Relaxed crystal structures

Tl5Te2Br (I4/mcm), relaxed in r2SCAN:
{"group": "I4/mcm", "cell": {"a": 9.126, "c": 13.158}, "sites": [["Tl", "16l", 0.1472, 0.6472, 0.1515], ["Tl", "4c", 0, 0, 0], ["Te", "8h", 0.343, 0.843, 0], ["Br", "4a", 0, 0, 0.25]]}

Tl5Te2Br (I4/mcm), relaxed in PBEsol:
{"group": "I4/mcm", "cell": {"a": 8.904, "c": 12.814}, "sites": [["Tl", "16l", 0.1474, 0.6474, 0.1543], ["Tl", "4c", 0, 0, 0], ["Te", "8h", 0.345, 0.845, 0], ["Br", "4a", 0, 0, 0.25]]}

Ag5Te2Br (P4/ncc), relaxed in r2SCAN:
{"group": "P4/ncc", "origin": 2, "cell": {"a": 10.079, "c": 7.57}, "sites": [["Ag", "4b", 0.75, 0.25, 0], ["Ag", "16g", 0.0032, 0.1584, 0.1255], ["Te", "8f", 0.4076, 0.5924, 0.25], ["Br", "4c", 0.25, 0.25, -0.0149]]}

Ag5Te2Br (Pnma), relaxed in r2SCAN:
{"group": "Pnma", "cell": {"a": 8, "b": 14.07, "c": 13.805}, "sites": [["Ag", "8d", 0.3401, 0.4082, 0.0754], ["Ag", "8d", 0.0729, 0.4244, 0.9345], ["Ag", "8d", 0.9877, 0.3523, 0.133], ["Ag", "8d", 0.7116, 0.3554, 0.8184], ["Ag", "4c", 0.5083, 0.25, 0.9655], ["Ag", "4c", -0.0954, 0.25, -0.0444], ["Te", "4c", 0.2763, 0.25, 0.1844], ["Te", "4c", 0.2215, 0.25, 0.856], ["Te", "8d", 0.7126, 0.085, 0.0172], ["Br", "8d", 0.0269, 0.9886, 0.2534]]}

Cu5Te2Br (Pnma), relaxed in r2SCAN:
{"group": "Pnma", "cell": {"a": 7.473, "b": 12.461, "c": 13.285}, "sites": [["Cu", "8d", 0.3173, 0.3719, 0.026], ["Cu", "8d", 0.0398, 0.4286, 0.9304], ["Cu", "8d", 0.9916, 0.3589, 0.1109], ["Cu", "8d", 0.7474, 0.3571, 0.8174], ["Cu", "4c", 0.5491, 0.25, 0.9331], ["Cu", "4c", 0.9025, 0.25, 0.9552], ["Te", "4c", 0.2551, 0.25, 0.1759], ["Te", "4c", 0.2302, 0.25, 0.8606], ["Te", "8d", 0.7071, 0.0801, 0.0137], ["Br", "8d", 0.0079, 0.9857, 0.2487]]}

Cu5Te2Br (P212121), relaxed in r2SCAN:
{"group": "P2_12_12_1", "cell": {"a": 7.466, "b": 13.173, "c": 12.539}, "sites": [["Cu", "4a", 0.0153, 0.1855, 0.4025], ["Cu", "4a", 0.987, 0.6417, 0.6897], ["Cu", "4a", -0.0063, 0.6934, 0.8973], ["Cu", "4a", 0.1864, 0.9194, 0.1942], ["Cu", "4a", 0.0797, 0.5226, 0.3658], ["Cu", "4a", 0.1475, 0.971, 0.8392], ["Cu", "4a", 0.1968, 0.8687, 0.4296], ["Cu", "4a", 0.1773, 0.0524, 0.5094], ["Cu", "4a", 0.2472, 0.0997, 0.1306], ["Cu", "4a", 0.1571, 0.5261, 0.5693], ["Te", "4a", 0.0032, 0.6829, 0.4863], ["Te", "4a", 0.0282, 0.4956, 0.1561], ["Te", "4a", 0.0421, 0.5022, 0.8374], ["Te", "4a", 0.9956, 0.367, 0.4949], ["Br", "4a", 0.2551, 0.2437, 0.2622], ["Br", "4a", 0.2438, 0.7361, 0.2349]]}

RhTeBr (P42/mmc), relaxed in r2SCAN:
{"group": "P4_2/mmc", "cell": {"a": 7.774, "c": 5.322}, "sites": [["Rh", "4m", 0.241, 0.5, 0], ["Te", "4k", 0.2884, 0.5, 0.5], ["Br", "4l", 0.2741, 0, 0.5]]}

RhTeBr (Pnma), relaxed in r2SCAN:
{"group": "Pnma", "cell": {"a": 13.102, "b": 3.82, "c": 5.977}, "sites": [["Rh", "4c", 0.1451, 0.25, 0.0075], ["Te", "4c", 0.8107, 0.25, 0.2648], ["Br", "4c", 0.9495, 0.25, 0.7732]]}

SmTeBr (Pnma), relaxed in r2SCAN:
{"group": "Pnma", "cell": {"a": 8.047, "b": 4.462, "c": 9.536}, "sites": [["Sm", "4c", 0.2527, 0.25, 0.1366], ["Br", "4c", 0.138, 0.25, 0.4403], ["Te", "4c", 0.039, 0.25, 0.8344]]}

La3Te4Br (Pnma), relaxed in r2SCAN:
{"group": "Pnma", "cell": {"a": 14.022, "b": 9.508, "c": 8.356}, "sites": [["La", "8d", 0.1952, 0.9838, 0.0376], ["La", "4c", -0.0009, 0.25, 0.5689], ["Te", "8d", 0.4062, 0.0348, 0.1875], ["Te", "4c", 0.18, 0.25, 0.3207], ["Br", "4c", 0.4689, 0.25, 0.5531], ["Te", "4c", 0.2724, 0.25, 0.8272]]}

Tb3Te4Br (Pnma), relaxed in r2SCAN:
{"group": "Pnma", "cell": {"a": 14.351, "b": 8.889, "c": 7.994}, "sites": [["Tb", "8d", 0.2068, 0.9724, 0.0327], ["Tb", "4c", 0.9878, 0.25, 0.5587], ["Te", "8d", 0.4032, 0.0192, 0.1908], ["Te", "4c", 0.169, 0.25, 0.3089], ["Br", "4c", 0.4499, 0.25, 0.5566], ["Te", "4c", 0.2776, 0.25, 0.839]]}
